Relaxed point defects in Ru5Si3 (Pbam)

Each is one defect in a periodic cell, named by the atoms that it adds and removes. Nearby atoms may have rearranged, and its site needn't be the most stable one. Unless it was free, the lattice is the bulk crystal's, which may come from another functional.

One Ru vacancy (Ru39Si24), relaxed in r2SCAN:
63
Lattice="-5.2343 0 8.0361 -5.2343 0 -8.0361 0 -9.7836 0" pbc="T T T"
Ru -4.405 -3.928 -6.054
Si -6.091 -8.614 -5.994
Ru -6.057 -6.122 -6.006
Si -4.643 -1.418 -6.04
Si -2.764 -9.731 -4.136
Ru -3.445 -2.226 -4.117
Ru -7.832 -4.912 -4.022
Si -5.211 -4.891 -4.007
Ru -6.056 -2.678 -3.961
Ru -5.26 -0.025 -4.011
Ru -7.051 -7.579 -3.922
Ru -4.423 -7.116 -3.95
Ru -1.837 -1.148 -2.063
Ru -3.448 -8.736 -2.028
Si -5.858 -8.374 -1.971
Si -8.479 -6.228 -1.977
Si -3.293 -6.218 -2.002
Ru -6.053 -5.893 -1.976
Ru -4.27 -3.784 -2.018
Si -1.821 -3.66 -2.033
Si -7.243 -3.454 -1.997
Si -4.584 -1.34 -2.019
Ru -7.021 -0.951 -1.961
Ru -8.927 -8.572 -1.929
Ru -5.204 -9.762 0
Si -7.945 -9.686 0
Ru -1.745 -7.567 0
Ru -7.086 -7.471 0
Ru -4.389 -7.124 0
Si -10.458 -5.055 0
Ru -2.576 -4.901 0
Ru -7.828 -4.843 0
Si -5.144 -4.846 0
Ru -6.047 -2.653 0
Ru -0.827 -2.718 0
Ru -8.682 -2.206 0
Ru -3.444 -2.209 0
Ru -0.086 -0.113 0
Si -2.602 -0.008 0
Ru -8.927 -8.572 1.929
Ru -3.448 -8.736 2.028
Si -5.858 -8.374 1.971
Si -8.479 -6.228 1.977
Si -3.293 -6.218 2.002
Ru -6.053 -5.893 1.976
Ru -4.27 -3.784 2.018
Si -1.821 -3.66 2.033
Si -7.243 -3.454 1.997
Si -4.584 -1.34 2.019
Ru -7.021 -0.951 1.961
Ru -1.837 -1.148 2.063
Ru -7.051 -7.579 3.922
Ru -4.423 -7.116 3.95
Ru -7.832 -4.912 4.022
Si -5.211 -4.891 4.007
Ru -6.056 -2.678 3.961
Ru -5.26 -0.025 4.011
Si -2.764 -9.731 4.136
Ru -3.445 -2.226 4.117
Si -6.091 -8.614 5.994
Ru -6.057 -6.122 6.006
Si -4.643 -1.418 6.04
Ru -4.405 -3.928 6.054

One Si vacancy (Ru40Si23), relaxed in r2SCAN:
63
Lattice="-5.2343 0 8.0361 -5.2343 0 -8.0361 0 -9.7836 0" pbc="T T T"
Si -5.877 -8.42 -6.027
Ru -6.069 -5.902 -6.027
Ru -4.389 -3.75 -6.027
Ru -4.735 -1.289 -6.027
Ru -7.026 -7.589 -4.07
Ru -6.035 -2.569 -4.139
Si -2.627 -9.763 -4.013
Ru -4.428 -7.078 -3.985
Ru -7.842 -4.852 -3.984
Si -5.26 -4.85 -3.996
Ru -2.659 -4.893 -4.013
Ru -3.465 -2.202 -3.982
Si -7.768 -0.035 -3.998
Ru -5.21 -9.744 -3.931
Ru -8.705 -8.708 -2.043
Ru -3.471 -8.708 -1.975
Si -5.92 -8.39 -1.957
Si -8.556 -6.206 -2.037
Si -3.322 -6.206 -1.981
Ru -6.113 -5.944 -1.998
Ru -4.421 -3.739 -1.991
Si -7.211 -3.556 -1.981
Si -1.976 -3.556 -2.037
Ru -6.969 -1.107 -2.005
Ru -1.734 -1.107 -2.013
Si -4.513 -1.271 -1.93
Si -7.862 -9.763 -0.006
Ru -5.307 -9.77 0.022
Ru -7.057 -7.541 0.018
Ru -9.662 -7.078 -0.033
Ru -7.893 -4.893 -0.005
Si -5.247 -4.898 -0.008
Ru -2.608 -4.852 -0.034
Si -0.026 -4.85 -0.022
Ru -6.074 -2.675 0.041
Ru -8.699 -2.202 -0.037
Si -2.534 -0.035 -0.02
Ru -1.792 -7.589 0.051
Ru -4.409 -7.114 0.062
Ru -0.801 -2.569 0.121
Ru -3.43 -2.189 0.078
Ru -3.456 -9.002 2.009
Ru -8.751 -8.667 2.009
Si -5.823 -8.362 2.009
Si -3.201 -6.361 2.009
Si -8.574 -6.214 2.009
Ru -6.156 -5.93 2.009
Ru -4.341 -3.893 2.009
Si -7.224 -3.54 2.009
Si -1.954 -3.511 2.009
Si -4.764 -1.463 2.009
Ru -7.154 -1.074 2.009
Ru -3.43 -2.189 3.939
Ru -5.307 -9.77 3.996
Ru -7.057 -7.541 4
Ru -4.409 -7.114 3.955
Si -5.247 -4.898 4.026
Ru -6.074 -2.675 3.977
Si -4.513 -1.271 5.948
Si -5.92 -8.39 5.975
Ru -6.113 -5.944 6.015
Ru -4.421 -3.739 6.009
Ru -5.21 -9.744 7.948
